Relaxed point defects in GeO (P212121)

Each is one defect in a periodic cell, named by the atoms that it adds and removes. Nearby atoms may have rearranged, and its site needn't be the most stable one. Unless it was free, the lattice is the bulk crystal's, which may come from another functional.

Ga in place of one Ge atom (GaGe31O32, charge -1), loosely relaxed in r2SCAN:
64
Lattice="0 10.0658 0 -9.2443 5.0329 0 0 0 10.6061" pbc="T T T"
Ge -0.499 2.51 0.15
Ge -0.57 7.556 0.116
Ge -5.178 7.532 0.177
Ge -5.124 12.507 0.153
O -5.936 4.174 0.678
O -1.314 4.213 0.683
O -5.944 9.254 0.682
O -1.348 9.267 0.663
O -4.511 2.637 2.017
O -9.164 7.665 2.018
O -4.57 7.683 2.029
O -9.205 12.699 1.952
Ge -5.894 3.871 2.617
Ge -1.281 3.904 2.639
Ge -5.939 8.97 2.648
Ge -1.296 8.97 2.624
Ge -7.914 11.495 2.636
Ge -7.899 6.402 2.715
Ge -3.294 6.435 2.693
Ge -3.28 11.429 2.737
O -9.236 5.108 3.286
O -4.67 5.156 3.306
O -0.009 5.154 3.282
O -4.666 10.19 3.333
O -8.013 11.908 4.524
O -7.855 6.721 4.634
O -3.261 6.72 4.631
O -3.262 11.766 4.651
Ge -8.624 10.157 5.145
Ga -8.65 4.974 5.202
Ge -4.063 4.991 5.164
Ge -4.118 10.062 5.234
Ge -6.811 13.158 5.347
Ge -6.361 7.543 5.434
Ge -1.705 2.441 5.461
Ge -1.756 7.551 5.46
O -0.966 0.737 6.04
O -5.56 5.838 6.004
O -0.95 5.834 5.974
O -5.628 10.799 5.989
O -7.174 12.527 7.188
O -2.36 2.362 7.306
O -6.974 7.41 7.3
O -2.345 7.383 7.327
Ge -5.718 11.345 7.751
Ge -1.002 1.062 7.941
Ge -5.604 6.149 7.94
Ge -0.97 6.102 7.931
Ge -3.641 3.591 7.966
Ge -3.658 8.593 7.983
Ge -8.209 8.695 7.968
Ge -8.335 13.781 7.994
O -6.878 4.892 8.608
O -2.242 4.867 8.614
O -2.325 9.922 8.611
O -6.848 9.976 8.567
O -3.636 3.274 9.911
O -8.239 8.377 9.912
O -8.279 13.392 9.932
O -3.655 8.32 9.957
Ge -7.427 10.099 10.425
Ge -7.446 5.016 10.481
Ge -2.846 4.993 10.458
Ge -2.894 10.043 10.467

Ga in place of one Ge atom (GaGe31O32, charge +1), loosely relaxed in r2SCAN:
64
Lattice="0 10.0658 0 -9.2443 5.0329 0 0 0 10.6061" pbc="T T T"
Ge -5.185 7.562 0.118
Ge -5.165 12.624 0.125
Ge -0.464 7.507 0.159
O -5.942 4.263 0.653
O -1.34 4.253 0.746
O -6.035 9.243 0.65
O -1.291 9.198 0.714
O -9.14 7.652 1.866
O -4.636 2.622 1.997
O -4.616 7.682 1.977
O -9.231 12.57 2.082
Ge -1.317 3.695 2.629
Ge -5.989 3.943 2.598
Ge -7.948 6.348 2.586
Ge -1.339 8.869 2.636
Ge -5.99 8.952 2.612
Ge -3.329 6.469 2.675
Ge -3.336 11.476 2.681
Ge -8.036 11.252 2.815
O -0.107 0.113 3.26
O -4.676 5.14 3.27
O -4.705 10.188 3.318
O -0.093 4.918 3.538
O -7.93 6.724 4.528
O -3.364 6.747 4.641
O -3.281 11.751 4.659
O -7.965 11.53 4.78
Ge -8.723 5.021 5.109
Ge -4.085 4.988 5.119
Ge -4.064 10.026 5.143
Ge -6.366 7.459 5.315
Ge -8.938 9.987 5.401
Ge -6.423 12.477 5.422
Ge -1.766 2.498 5.463
Ge -1.898 7.606 5.471
O -5.644 5.76 5.922
O -0.981 0.804 5.958
O -1.166 5.832 6.041
O -5.555 10.838 6.023
O -7.043 7.407 7.146
O -6.904 12.491 7.302
O -2.225 2.441 7.362
O -2.424 7.465 7.365
Ge -5.647 6.168 7.848
Ga -7.923 8.894 7.807
Ge -0.899 1.076 7.929
Ge -5.452 11.318 7.92
Ge -3.547 3.656 8.019
Ge -1.043 6.242 7.979
Ge -3.617 8.777 8.03
Ge -8.211 13.697 7.977
O -6.844 4.902 8.575
O -6.701 10.088 8.609
O -2.205 4.948 8.696
O -2.193 9.958 8.661
O -8.432 8.645 9.654
O -3.656 8.395 9.941
O -8.241 13.424 9.938
O -3.62 3.37 9.963
Ge -7.444 5.087 10.423
Ge -7.447 10.188 10.41
Ge -2.855 5.081 10.532
Ge -2.793 10.069 10.515
Ge -0.542 2.633 10.59

Ga in place of one Ge atom (GaGe31O32, atomic moments summing to 0.7 μB), relaxed in r2SCAN:
64
Lattice="0 10.0658 0 -9.2443 5.0329 0 0 0 10.6061" pbc="T T T"
Ge -0.536 2.593 0.069
Ge -0.502 7.539 0.118
Ge -5.182 12.615 0.142
Ge -5.184 7.581 0.15
O -5.959 4.26 0.675
O -1.36 4.26 0.703
O -1.321 9.237 0.68
O -5.961 9.291 0.695
O -4.627 2.644 2.014
O -9.205 7.668 1.951
O -4.611 7.689 2.022
O -9.207 12.655 2.002
Ge -1.359 3.838 2.61
Ge -5.985 3.947 2.622
Ge -7.966 6.395 2.629
Ge -1.34 8.894 2.605
Ge -5.986 8.972 2.632
Ge -3.328 6.462 2.693
Ge -7.986 11.364 2.717
Ge -3.337 11.48 2.686
O -0.106 0.114 3.271
O -4.695 5.164 3.303
O -4.711 10.202 3.326
O -0.125 5.096 3.354
O -7.936 6.711 4.567
O -3.307 6.741 4.646
O -3.287 11.761 4.641
O -7.924 11.65 4.672
Ge -8.723 4.998 5.119
Ge -4.094 5.018 5.152
Ge -8.794 9.971 5.213
Ge -4.075 10.035 5.16
Ge -1.76 2.488 5.447
Ge -6.422 7.526 5.386
Ge -6.404 12.516 5.426
Ge -1.785 7.532 5.478
O -0.983 0.779 5.962
O -5.626 5.822 5.957
O -1.039 5.791 5.985
O -5.578 10.845 6.017
O -7.059 7.415 7.21
O -2.301 2.387 7.325
O -6.955 12.461 7.304
O -2.313 7.396 7.355
Ge -0.939 1.082 7.92
Ge -0.927 6.049 7.923
Ge -5.661 6.222 7.877
Ga -8.106 8.836 7.943
Ge -5.525 11.264 7.94
Ge -3.605 3.611 7.993
Ge -3.587 8.646 7.998
Ge -8.213 13.717 7.97
O -6.837 4.906 8.589
O -2.225 4.882 8.638
O -2.215 9.928 8.625
O -6.725 10.013 8.657
O -3.65 8.372 9.944
O -8.316 8.504 9.88
O -8.251 13.427 9.919
O -3.656 3.354 9.95
Ge -7.456 5.086 10.434
Ge -2.866 5.072 10.47
Ge -2.831 10.078 10.466
Ge -7.436 10.153 10.457
